Relaxed surfaces of GeP3BeLi3 (Cm)

Miller indices refer to the conventional cell with roughly a = 13.2 Å, b = 3.8 Å, c = 5.8 Å, beta = 115.9°. A slab's termination, or an adsorbate's site, needn't be the most stable one. Unless it was free, the lattice is the bulk crystal's, which may come from another functional.

A (100) slab (6 Be, 6 Ge, 18 Li and 18 P atoms), relaxed in r2SCAN with the first 26 atoms held:
48
Lattice="6.8728 0 0 2.6071 6.3591 0 0 0 31.8901" pbc="T T F"
Li 2.815 1.889 11.369
P 7.435 2.682 11.404
Li 7.555 5.068 11.369
P 5.302 5.862 11.404
Li 5.897 1.65 12.973
Li 3.764 4.83 12.973
Be 3.661 0.151 13.342
Be 1.528 3.33 13.342
P 3.581 2.402 13.554
P 8.321 5.582 13.554
P 7.179 2.51 15.022
P 5.046 5.69 15.022
Ge 0.171 0.115 15.242
Ge 4.911 3.294 15.242
Li 3.962 0.352 16.775
Li 1.829 3.532 16.775
Li 6.34 1.948 17.312
P 4.087 2.741 17.347
Li 4.208 5.128 17.312
P 8.827 5.921 17.347
Li 2.549 1.71 18.917
Li 7.289 4.889 18.917
Be 0.313 0.21 19.286
Be 5.053 3.39 19.286
P 7.107 2.462 19.497
P 4.974 5.641 19.497
Li 7.094 4.759 6.885
P 6.925 2.371 7.597
P 4.821 5.508 7.596
Be 0.409 0.275 7.942
Be 5.081 3.409 8.041
P 8.376 5.619 9.04
P 3.626 2.432 9.137
Ge 3.508 0.07 9.269
Ge 1.395 3.22 9.269
Li 0.416 0.279 10.909
Li 5.141 3.449 10.957
P 3.851 2.546 20.997
P 8.554 5.78 20.997
Ge 3.623 0.128 21.249
Ge 1.587 3.371 21.182
Li 0.727 0.834 22.364
Li 5.786 3.537 22.365
Li 3.249 4.484 22.781
P 5.254 5.831 23.224
P 7.942 3.024 23.396
Li 3.015 1.731 23.703
Li 7.488 5.318 23.693

A (010) slab (6 Be, 6 Ge, 18 Li and 18 P atoms), relaxed in r2SCAN:
48
Lattice="5.7076 0 0 0.2135 11.8867 0 0 0 23.6316" pbc="T T F"
Li 3.223 7.981 6.54
Li 2.828 3.739 6.7
P 4.77 2.166 6.861
P 4.341 5.714 6.938
P 4.484 10.055 7.126
Li 5.8 7.722 7.347
Ge 5.395 0.072 7.397
Be 5.562 4.096 7.6
P 2.057 8.092 8.723
Li 3.215 1.848 8.924
Ge 3.073 5.985 8.852
Be 3.205 10.056 8.936
Li 0.428 2.103 8.973
P 1.523 4.197 8.956
P 1.693 11.783 8.968
Li 0.25 9.709 9.14
Li 0.739 7.258 10.74
P 4.429 5.772 10.813
Li 3.497 8.102 10.752
Ge 0.055 0.084 10.908
P 4.756 2.177 10.935
Be 0.217 4.092 10.854
P 4.295 10.345 10.883
Li 2.89 3.704 10.988
Li 5.851 9.647 12.644
P 1.334 4.402 12.748
Ge 3.015 6.028 12.724
P 2.009 8.12 12.696
Be 3.177 10.035 12.777
P 1.682 11.716 12.819
Li 3.486 1.315 12.891
Li 0.537 2.159 12.88
Li 2.997 3.766 14.492
Be 0.245 4.113 14.695
P 4.44 5.84 14.663
Li 0.468 7.792 14.707
Li 3.389 8.046 14.658
P 4.484 10.141 14.676
Ge 0.113 0.042 14.78
P 4.804 2.149 14.908
Be 2.815 10.039 16.031
Ge 2.648 6.015 16.234
Li 2.839 1.779 16.284
P 1.523 4.112 16.506
P 1.594 11.657 16.694
P 2.023 8.11 16.771
Li 5.789 9.682 16.932
Li 0.263 2.038 17.092

A (100) slab (3 Be, 3 Ge, 9 Li and 9 P atoms), relaxed in r2SCAN with the first 11 atoms held:
24
Lattice="3.8287 0 0 0 5.7076 0 0 0 30.3203" pbc="T T F"
P 1.914 1.961 11.404
Li 0 3.39 11.369
Li 1.914 0.109 12.973
Be 1.914 3.124 13.342
P 0 4.313 13.554
P 1.914 1.653 15.022
Ge 0 0.206 15.242
Li 1.914 3.486 16.775
Li 1.914 0.643 17.312
P 0 4.921 17.347
Li 0 3.069 18.917
Li 0 2.942 6.98
P 1.914 1.428 7.547
Be 0 0.482 7.996
P 0 4.391 9.073
Ge 1.914 3.007 9.324
Li 0 0.475 11.005
Be 0 0.4 19.287
P 1.914 1.61 19.451
P 0 4.627 20.948
Ge 1.914 3.187 21.211
Li 0 0.966 22.361
P 1.914 2.261 23.295
Li 0 3.781 23.507

A (001) slab (3 Be, 3 Ge, 9 Li and 9 P atoms), relaxed in r2SCAN with the first 10 atoms held:
24
Lattice="3.8287 0 0 1.9143 6.6399 0 0 0 28.5264" pbc="T T F"
P 3.829 6.147 11.279
Li 3.829 3.761 12.139
P 1.914 2.609 13.168
Be 1.914 0.355 13.345
P 1.914 6.275 14.314
Li 3.829 2.002 14.463
Ge 1.914 4.051 14.995
Li 3.829 6.125 15.919
P 3.829 3.602 16.388
Li 3.829 1.216 17.248
Li 3.829 6.59 7.417
P 1.914 5.153 7.978
Be 1.914 3.063 8.525
P 3.829 2.103 8.931
Li 3.829 4.552 9.344
Ge 1.914 6.524 9.896
Li 1.914 1.948 10.872
P 1.914 0.051 18.267
Be 3.829 4.497 18.462
P 1.914 3.731 19.316
Li 1.914 6.098 19.781
Ge 1.914 1.54 20.129
Li 3.829 3.648 21.085
P 3.829 1.194 21.525

A (11-1) slab (4 Be, 4 Ge, 12 Li and 12 P atoms), relaxed in r2SCAN with the first 12 atoms held:
32
Lattice="6.8216 0 0 3.3729 5.9882 0 0 0 26.6102" pbc="T T F"
Li 6.545 3.927 11.545
Li 3.289 1.41 11.8
P 8.194 5.656 12.292
P 7.709 1.8 12.385
P 4.432 3.353 12.593
Be 5.652 1.556 13.221
Ge 2.199 3.665 13.166
Li 5.048 5.597 13.389
Li 7.62 5.77 14.725
Li 4.363 3.253 14.979
P 5.895 1.51 15.471
P 8.783 3.643 15.564
Li 5.491 1.928 8.287
Li 2.355 3.694 8.257
Li 5.48 5.611 8.287
P 9.992 5.923 9.109
P 6.924 3.795 9.162
P 3.257 1.529 9.279
Ge 1.008 1.75 9.971
Be 7.982 5.675 10.004
Li 4.257 3.773 10.158
P 5.519 5.208 15.862
Be 6.724 3.379 16.323
Ge 3.267 5.504 16.332
Li 2.829 1.461 16.645
Li 5.285 1.807 17.998
Li 5.332 4.906 18.346
P 7.071 3.376 18.583
P 9.884 5.55 18.741
Ge 1.114 1.397 19.09
Be 7.782 5.315 19.057
P 3.292 1.109 19.256
